Relaxed structures from a DFT study of the reaction Sn (second layer) + Si (top layer) → Sn (top layer) + Si (second layer) (direct exchange between the top two layers; the two bonded atoms swap places directly, with no adatom or vacancy to help) on Cl-covered Si(001)-2×1

They can include metastable forms and reference structures, such as a clean host or a free molecule. Learned potentials proposed many of the starting structures, and made any amorphous part.

A slab (Cl16H32Si111Sn), relaxed in r2SCAN+rVV10 with the first 64 atoms held:
160
Lattice="15.3748 0 0 0 15.3748 0 0 0 22.5" pbc="T T F"
H 1.922 0.789 6
H 5.766 0.789 6
H 9.609 0.789 6
H 13.453 0.789 6
H 1.922 3.055 6
H 5.766 3.055 6
H 9.609 3.055 6
H 13.453 3.055 6
H 1.922 4.633 6
H 5.766 4.633 6
H 9.609 4.633 6
H 13.453 4.633 6
H 1.922 6.899 6
H 5.766 6.899 6
H 9.609 6.899 6
H 13.453 6.899 6
H 1.922 8.476 6
H 5.766 8.476 6
H 9.609 8.476 6
H 13.453 8.476 6
H 1.922 10.742 6
H 5.766 10.742 6
H 9.609 10.742 6
H 13.453 10.742 6
H 1.922 12.32 6
H 5.766 12.32 6
H 9.609 12.32 6
H 13.453 12.32 6
H 1.922 14.586 6
H 5.766 14.586 6
H 9.609 14.586 6
H 13.453 14.586 6
Si 1.922 1.922 6.968
Si 5.766 1.922 6.968
Si 9.609 1.922 6.968
Si 13.453 1.922 6.968
Si 1.922 5.766 6.968
Si 5.766 5.766 6.968
Si 9.609 5.766 6.968
Si 13.453 5.766 6.968
Si 1.922 9.609 6.968
Si 5.766 9.609 6.968
Si 9.609 9.609 6.968
Si 13.453 9.609 6.968
Si 1.922 13.453 6.968
Si 5.766 13.453 6.968
Si 9.609 13.453 6.968
Si 13.453 13.453 6.968
Si 0 1.922 8.327
Si 3.844 1.922 8.327
Si 7.687 1.922 8.327
Si 11.531 1.922 8.327
Si 0 5.766 8.327
Si 3.844 5.766 8.327
Si 7.687 5.766 8.327
Si 11.531 5.766 8.327
Si 0 9.609 8.327
Si 3.844 9.609 8.327
Si 7.687 9.609 8.327
Si 11.531 9.609 8.327
Si 0 13.453 8.327
Si 3.844 13.453 8.327
Si 7.687 13.453 8.327
Si 11.531 13.453 8.327
Si 3.881 0.002 9.687
Si 7.663 0.002 9.687
Si 11.566 0.001 9.683
Si 15.351 -0.001 9.681
Si 3.862 3.837 9.678
Si 7.658 3.846 9.69
Si 11.559 3.84 9.684
Si 15.334 3.843 9.683
Si 3.862 7.694 9.678
Si 7.658 7.685 9.689
Si 11.559 7.691 9.684
Si 15.334 7.688 9.683
Si 3.881 11.529 9.687
Si 7.663 11.53 9.687
Si 11.565 11.53 9.684
Si 15.351 11.532 9.681
Si 1.927 -0.001 10.964
Si 9.616 0.008 10.968
Si 1.909 3.84 10.96
Si 9.614 3.842 10.972
Si 1.909 7.691 10.96
Si 9.614 7.689 10.971
Si 1.927 11.532 10.963
Si 9.616 11.523 10.969
Si 5.774 0.006 11.126
Si 5.75 3.828 11.106
Si 13.447 3.847 11.126
Si 5.75 7.703 11.106
Si 13.447 7.684 11.126
Si 5.774 11.525 11.127
Si 13.461 11.534 11.112
Si 13.461 15.372 11.112
Si 1.925 1.921 12.285
Si 9.62 1.926 12.306
Si 1.862 5.765 12.274
Si 9.652 5.765 12.278
Si 1.924 9.61 12.285
Si 9.62 9.605 12.306
Si 1.93 13.453 12.287
Si 9.624 13.453 12.278
Si 5.623 5.766 12.446
Si 5.78 1.926 12.537
Si 13.467 1.915 12.508
Si 13.437 5.765 12.537
Si 5.78 9.605 12.538
Si 13.466 9.616 12.509
Si 5.77 13.453 12.515
Si 13.465 13.453 12.51
Si 3.674 5.766 13.741
Si 7.792 13.452 13.749
Si 0.098 1.919 13.769
Si 3.753 1.92 13.767
Si 7.8 1.883 13.803
Si 11.466 1.909 13.77
Si 0.069 5.766 13.785
Si 11.431 5.765 13.796
Si 0.097 9.612 13.769
Si 3.752 9.611 13.767
Si 7.801 9.647 13.802
Si 11.465 9.621 13.769
Si 0.101 13.453 13.766
Si 3.757 13.453 13.77
Si 11.453 13.453 13.76
Sn 7.685 5.765 13.944
Si 3.136 0 14.983
Si 0.71 3.84 14.988
Si 3.124 3.841 14.972
Si 10.882 3.812 15.018
Si 0.708 7.691 14.988
Si 3.124 7.691 14.972
Si 10.882 7.719 15.019
Si 0.718 11.533 14.982
Si 3.135 11.531 14.983
Si 10.836 11.541 14.981
Si 8.419 11.57 14.98
Si 8.418 15.335 14.981
Si 0.718 15.373 14.982
Si 10.835 15.364 14.981
Si 8.482 3.67 15.163
Si 8.482 7.859 15.162
Cl 3.843 0.004 16.916
Cl 0.041 3.833 16.934
Cl 11.679 3.827 16.915
Cl 3.879 3.87 16.888
Cl 0.036 7.697 16.934
Cl 3.876 7.665 16.889
Cl 11.681 7.701 16.916
Cl 0.013 11.534 16.916
Cl 3.841 11.528 16.917
Cl 11.538 11.537 16.916
Cl 7.705 11.59 16.911
Cl 7.704 15.313 16.911
Cl 0.013 15.369 16.916
Cl 11.536 15.369 16.917
Cl 7.88 3.581 17.129
Cl 7.882 7.946 17.128

A slab (Cl16H32Si111Sn), relaxed in r2SCAN+rVV10 with the first 64 atoms held:
160
Lattice="15.3748 0 0 0 15.3748 0 0 0 25" pbc="T T F"
H 1.922 0.789 6
H 5.766 0.789 6
H 9.609 0.789 6
H 13.453 0.789 6
H 1.922 3.055 6
H 5.766 3.055 6
H 9.609 3.055 6
H 13.453 3.055 6
H 1.922 4.633 6
H 5.766 4.633 6
H 9.609 4.633 6
H 13.453 4.633 6
H 1.922 6.899 6
H 5.766 6.899 6
H 9.609 6.899 6
H 13.453 6.899 6
H 1.922 8.476 6
H 5.766 8.476 6
H 9.609 8.476 6
H 13.453 8.476 6
H 1.922 10.742 6
H 5.766 10.742 6
H 9.609 10.742 6
H 13.453 10.742 6
H 1.922 12.32 6
H 5.766 12.32 6
H 9.609 12.32 6
H 13.453 12.32 6
H 1.922 14.586 6
H 5.766 14.586 6
H 9.609 14.586 6
H 13.453 14.586 6
Si 1.922 1.922 6.968
Si 5.766 1.922 6.968
Si 9.609 1.922 6.968
Si 13.453 1.922 6.968
Si 1.922 5.766 6.968
Si 5.766 5.766 6.968
Si 9.609 5.766 6.968
Si 13.453 5.766 6.968
Si 1.922 9.609 6.968
Si 5.766 9.609 6.968
Si 9.609 9.609 6.968
Si 13.453 9.609 6.968
Si 1.922 13.453 6.968
Si 5.766 13.453 6.968
Si 9.609 13.453 6.968
Si 13.453 13.453 6.968
Si 0 1.922 8.327
Si 3.844 1.922 8.327
Si 7.687 1.922 8.327
Si 11.531 1.922 8.327
Si 0 5.766 8.327
Si 3.844 5.766 8.327
Si 7.687 5.766 8.327
Si 11.531 5.766 8.327
Si 0 9.609 8.327
Si 3.844 9.609 8.327
Si 7.687 9.609 8.327
Si 11.531 9.609 8.327
Si 0 13.453 8.327
Si 3.844 13.453 8.327
Si 7.687 13.453 8.327
Si 11.531 13.453 8.327
Si 3.873 0 9.682
Si 7.658 0 9.684
Si 11.565 0 9.682
Si 15.345 0 9.683
Si 3.87 3.841 9.679
Si 7.663 3.844 9.686
Si 11.562 3.844 9.685
Si 15.346 3.842 9.681
Si 3.875 7.687 9.687
Si 7.658 7.688 9.686
Si 11.555 7.687 9.693
Si 15.341 7.687 9.684
Si 3.87 11.534 9.679
Si 7.663 11.53 9.687
Si 11.562 11.531 9.686
Si 15.346 11.533 9.681
Si 1.922 0 10.964
Si 9.613 0 10.959
Si 1.92 3.843 10.963
Si 9.615 3.852 10.976
Si 1.919 7.687 10.964
Si 9.6 7.687 10.983
Si 1.92 11.532 10.963
Si 9.615 11.521 10.977
Si 5.764 0 11.115
Si 13.455 0 11.117
Si 5.761 3.833 11.104
Si 13.458 3.84 11.114
Si 5.77 7.687 11.123
Si 13.451 7.687 11.122
Si 5.761 11.542 11.105
Si 13.458 11.535 11.114
Si 1.922 1.922 12.287
Si 9.613 1.919 12.285
Si 1.916 5.764 12.285
Si 9.602 5.77 12.317
Si 1.916 9.61 12.285
Si 9.603 9.603 12.317
Si 1.922 13.453 12.287
Si 9.614 13.455 12.285
Si 5.763 1.918 12.513
Si 13.456 1.921 12.514
Si 5.751 5.746 12.499
Si 13.459 5.757 12.512
Si 5.75 9.629 12.499
Si 13.459 9.618 12.512
Si 5.763 13.456 12.513
Si 13.456 13.454 12.514
Si 0.094 1.921 13.768
Si 3.751 1.921 13.768
Si 7.781 1.894 13.759
Si 11.443 1.919 13.766
Si 7.742 5.66 13.76
Si 0.093 5.766 13.774
Si 3.748 5.758 13.758
Si 11.457 5.76 13.778
Si 0.094 9.608 13.774
Si 3.748 9.617 13.758
Si 11.457 9.615 13.778
Si 7.742 9.715 13.76
Si 0.094 13.453 13.768
Si 3.751 13.454 13.768
Si 7.781 13.482 13.759
Si 11.443 13.456 13.766
Si 0.713 0 14.981
Si 3.132 0 14.982
Si 8.407 0.001 14.981
Si 10.824 0 14.982
Si 0.712 3.842 14.983
Si 3.131 3.842 14.982
Si 8.4 3.784 14.982
Si 10.82 3.835 14.984
Si 0.737 7.687 14.984
Si 3.154 7.687 14.964
Si 0.712 11.533 14.983
Si 3.131 11.533 14.982
Si 10.821 11.54 14.984
Si 8.401 11.591 14.981
Si 11.019 7.687 15.051
Sn 8.393 7.688 15.199
Cl 0.01 -0.001 16.916
Cl 3.836 0 16.916
Cl 7.697 -0.001 16.912
Cl 11.529 0.001 16.916
Cl 0.004 3.841 16.916
Cl 3.84 3.85 16.914
Cl 7.696 3.819 16.914
Cl 11.509 3.839 16.923
Cl 0.121 7.686 16.946
Cl 3.888 7.688 16.884
Cl 11.926 7.687 16.894
Cl 0.003 11.533 16.916
Cl 3.838 11.527 16.915
Cl 7.696 11.55 16.913
Cl 11.51 11.536 16.924
Cl 7.638 7.684 17.412

A slab (Cl16H32Si111Sn), relaxed in r2SCAN+rVV10 with the first 64 atoms held:
160
Lattice="15.3748 0 0 0 15.3748 0 0 0 25" pbc="T T F"
H 1.922 0.789 6
H 5.766 0.789 6
H 9.609 0.789 6
H 13.453 0.789 6
H 1.922 3.055 6
H 5.766 3.055 6
H 9.609 3.055 6
H 13.453 3.055 6
H 1.922 4.633 6
H 5.766 4.633 6
H 9.609 4.633 6
H 13.453 4.633 6
H 1.922 6.899 6
H 5.766 6.899 6
H 9.609 6.899 6
H 13.453 6.899 6
H 1.922 8.476 6
H 5.766 8.476 6
H 9.609 8.476 6
H 13.453 8.476 6
H 1.922 10.742 6
H 5.766 10.742 6
H 9.609 10.742 6
H 13.453 10.742 6
H 1.922 12.32 6
H 5.766 12.32 6
H 9.609 12.32 6
H 13.453 12.32 6
H 1.922 14.586 6
H 5.766 14.586 6
H 9.609 14.586 6
H 13.453 14.586 6
Si 1.922 1.922 6.968
Si 5.766 1.922 6.968
Si 9.609 1.922 6.968
Si 13.453 1.922 6.968
Si 1.922 5.766 6.968
Si 5.766 5.766 6.968
Si 9.609 5.766 6.968
Si 13.453 5.766 6.968
Si 1.922 9.609 6.968
Si 5.766 9.609 6.968
Si 9.609 9.609 6.968
Si 13.453 9.609 6.968
Si 1.922 13.453 6.968
Si 5.766 13.453 6.968
Si 9.609 13.453 6.968
Si 13.453 13.453 6.968
Si 0 1.922 8.327
Si 3.844 1.922 8.327
Si 7.687 1.922 8.327
Si 11.531 1.922 8.327
Si 0 5.766 8.327
Si 3.844 5.766 8.327
Si 7.687 5.766 8.327
Si 11.531 5.766 8.327
Si 0 9.609 8.327
Si 3.844 9.609 8.327
Si 7.687 9.609 8.327
Si 11.531 9.609 8.327
Si 0 13.453 8.327
Si 3.844 13.453 8.327
Si 7.687 13.453 8.327
Si 11.531 13.453 8.327
Si 7.663 0.001 9.686
Si 11.562 0 9.686
Si 3.875 3.844 9.687
Si 7.658 3.844 9.686
Si 11.554 3.844 9.692
Si 15.341 3.844 9.684
Si 3.87 7.69 9.679
Si 7.663 7.687 9.686
Si 11.562 7.687 9.686
Si 15.346 7.689 9.681
Si 3.873 11.531 9.682
Si 7.657 11.531 9.684
Si 11.565 11.531 9.681
Si 15.345 11.531 9.683
Si 3.87 15.372 9.679
Si 15.346 15.373 9.681
Si 1.92 -0.001 10.963
Si 9.615 0.009 10.976
Si 1.919 3.844 10.964
Si 9.6 3.844 10.982
Si 1.92 7.689 10.963
Si 9.615 7.679 10.976
Si 1.922 11.531 10.964
Si 9.613 11.531 10.959
Si 5.769 3.844 11.123
Si 13.451 3.844 11.123
Si 5.761 7.698 11.105
Si 13.458 7.691 11.114
Si 5.763 11.531 11.115
Si 13.455 11.531 11.118
Si 5.761 15.364 11.105
Si 13.458 15.371 11.114
Si 1.916 1.921 12.285
Si 9.602 1.928 12.317
Si 1.916 5.767 12.285
Si 9.602 5.76 12.317
Si 1.922 9.609 12.287
Si 9.614 9.612 12.285
Si 1.922 13.453 12.287
Si 9.614 13.451 12.285
Si 5.75 1.902 12.499
Si 13.459 1.914 12.513
Si 5.75 5.785 12.499
Si 13.459 5.774 12.513
Si 5.763 9.613 12.513
Si 13.456 9.61 12.514
Si 5.763 13.449 12.513
Si 13.456 13.452 12.514
Si 7.742 1.816 13.76
Si 0.094 1.923 13.775
Si 3.748 1.914 13.757
Si 11.456 1.916 13.777
Si 0.094 5.764 13.775
Si 3.748 5.774 13.757
Si 11.456 5.772 13.777
Si 7.742 5.871 13.76
Si 0.094 9.609 13.768
Si 3.751 9.61 13.768
Si 7.781 9.637 13.759
Si 11.443 9.612 13.766
Si 7.781 13.424 13.759
Si 0.094 13.452 13.768
Si 3.751 13.452 13.768
Si 11.443 13.45 13.766
Si 3.131 -0.001 14.982
Si 0.737 3.844 14.985
Si 3.154 3.844 14.963
Si 0.712 7.689 14.983
Si 3.131 7.689 14.982
Si 8.4 7.747 14.982
Si 10.82 7.697 14.985
Si 0.713 11.531 14.981
Si 3.132 11.531 14.982
Si 8.406 11.531 14.981
Si 10.824 11.531 14.982
Si 8.4 15.315 14.981
Si 0.712 15.373 14.983
Si 10.82 15.366 14.985
Si 11.019 3.844 15.05
Sn 8.394 3.843 15.199
Cl 3.837 0.006 16.915
Cl 0.128 3.843 16.95
Cl 3.888 3.844 16.883
Cl 11.926 3.844 16.893
Cl 0.003 7.69 16.916
Cl 3.838 7.683 16.914
Cl 7.697 7.71 16.914
Cl 11.508 7.692 16.925
Cl 0.01 11.53 16.916
Cl 3.836 11.532 16.916
Cl 7.696 11.531 16.912
Cl 11.528 11.532 16.916
Cl 0.003 15.371 16.916
Cl 7.695 15.352 16.913
Cl 11.508 15.371 16.924
Cl 7.637 3.845 17.412

A slab (Cl16H32Si111Sn), relaxed in r2SCAN+rVV10 with the first 64 atoms held:
160
Lattice="15.3748 0 0 0 15.3748 0 0 0 25" pbc="T T F"
H 1.922 0.789 6
H 5.766 0.789 6
H 9.609 0.789 6
H 13.453 0.789 6
H 1.922 3.055 6
H 5.766 3.055 6
H 9.609 3.055 6
H 13.453 3.055 6
H 1.922 4.633 6
H 5.766 4.633 6
H 9.609 4.633 6
H 13.453 4.633 6
H 1.922 6.899 6
H 5.766 6.899 6
H 9.609 6.899 6
H 13.453 6.899 6
H 1.922 8.476 6
H 5.766 8.476 6
H 9.609 8.476 6
H 13.453 8.476 6
H 1.922 10.742 6
H 5.766 10.742 6
H 9.609 10.742 6
H 13.453 10.742 6
H 1.922 12.32 6
H 5.766 12.32 6
H 9.609 12.32 6
H 13.453 12.32 6
H 1.922 14.586 6
H 5.766 14.586 6
H 9.609 14.586 6
H 13.453 14.586 6
Si 1.922 1.922 6.968
Si 5.766 1.922 6.968
Si 9.609 1.922 6.968
Si 13.453 1.922 6.968
Si 1.922 5.766 6.968
Si 5.766 5.766 6.968
Si 9.609 5.766 6.968
Si 13.453 5.766 6.968
Si 1.922 9.609 6.968
Si 5.766 9.609 6.968
Si 9.609 9.609 6.968
Si 13.453 9.609 6.968
Si 1.922 13.453 6.968
Si 5.766 13.453 6.968
Si 9.609 13.453 6.968
Si 13.453 13.453 6.968
Si 0 1.922 8.327
Si 3.844 1.922 8.327
Si 7.687 1.922 8.327
Si 11.531 1.922 8.327
Si 0 5.766 8.327
Si 3.844 5.766 8.327
Si 7.687 5.766 8.327
Si 11.531 5.766 8.327
Si 0 9.609 8.327
Si 3.844 9.609 8.327
Si 7.687 9.609 8.327
Si 11.531 9.609 8.327
Si 0 13.453 8.327
Si 3.844 13.453 8.327
Si 7.687 13.453 8.327
Si 11.531 13.453 8.327
Si 3.881 0.002 9.687
Si 7.663 0.001 9.687
Si 11.566 0.002 9.683
Si 15.351 -0.001 9.681
Si 3.863 3.838 9.678
Si 7.658 3.845 9.689
Si 11.559 3.841 9.685
Si 15.334 3.843 9.682
Si 3.862 7.693 9.678
Si 7.658 7.686 9.689
Si 11.559 7.69 9.685
Si 15.334 7.689 9.682
Si 3.881 11.529 9.687
Si 7.663 11.53 9.687
Si 11.566 11.53 9.683
Si 15.351 11.532 9.681
Si 1.927 -0.001 10.964
Si 9.617 0.008 10.968
Si 1.909 3.841 10.96
Si 9.612 3.843 10.974
Si 1.909 7.691 10.96
Si 9.612 7.687 10.974
Si 1.927 11.532 10.965
Si 9.617 11.523 10.968
Si 5.774 0.006 11.125
Si 5.751 3.828 11.106
Si 13.448 3.847 11.126
Si 5.751 7.703 11.106
Si 13.448 7.684 11.126
Si 5.774 11.525 11.125
Si 13.462 11.534 11.112
Si 13.462 15.372 11.112
Si 1.924 1.922 12.286
Si 9.62 1.925 12.305
Si 1.859 5.766 12.275
Si 9.647 5.765 12.284
Si 1.923 9.61 12.286
Si 9.62 9.605 12.305
Si 1.93 13.453 12.288
Si 9.624 13.453 12.278
Si 5.626 5.766 12.448
Si 5.78 1.926 12.536
Si 13.466 1.915 12.508
Si 13.438 5.765 12.536
Si 5.78 9.605 12.536
Si 13.466 9.617 12.508
Si 5.769 13.453 12.514
Si 13.464 13.453 12.51
Si 3.674 5.766 13.736
Si 7.791 13.453 13.746
Si 0.097 1.919 13.77
Si 3.753 1.92 13.765
Si 7.801 1.885 13.801
Si 11.465 1.91 13.768
Si 0.068 5.765 13.788
Si 11.432 5.766 13.792
Si 0.097 9.611 13.77
Si 3.753 9.611 13.766
Si 7.801 9.646 13.801
Si 11.465 9.622 13.767
Si 0.1 13.453 13.766
Si 3.758 13.453 13.772
Si 11.453 13.453 13.76
Sn 7.682 5.766 13.956
Si 3.136 0.001 14.983
Si 0.711 3.839 14.991
Si 3.127 3.842 14.969
Si 10.886 3.813 15.015
Si 0.711 7.691 14.991
Si 3.127 7.689 14.969
Si 10.887 7.718 15.015
Si 0.717 11.533 14.983
Si 3.136 11.53 14.983
Si 10.834 11.54 14.981
Si 8.416 11.571 14.978
Si 8.416 15.335 14.978
Si 0.717 15.373 14.982
Si 10.834 15.366 14.981
Si 8.485 3.669 15.164
Si 8.485 7.862 15.164
Cl 3.84 0.009 16.918
Cl 0.045 3.832 16.938
Cl 11.693 3.832 16.909
Cl 3.886 3.869 16.884
Cl 0.046 7.698 16.938
Cl 3.887 7.663 16.883
Cl 11.694 7.7 16.909
Cl 0.012 11.534 16.917
Cl 3.838 11.524 16.918
Cl 11.533 11.539 16.917
Cl 7.702 11.597 16.908
Cl 7.702 15.307 16.908
Cl 0.012 15.371 16.917
Cl 11.533 15.367 16.917
Cl 7.897 3.574 17.132
Cl 7.899 7.955 17.133
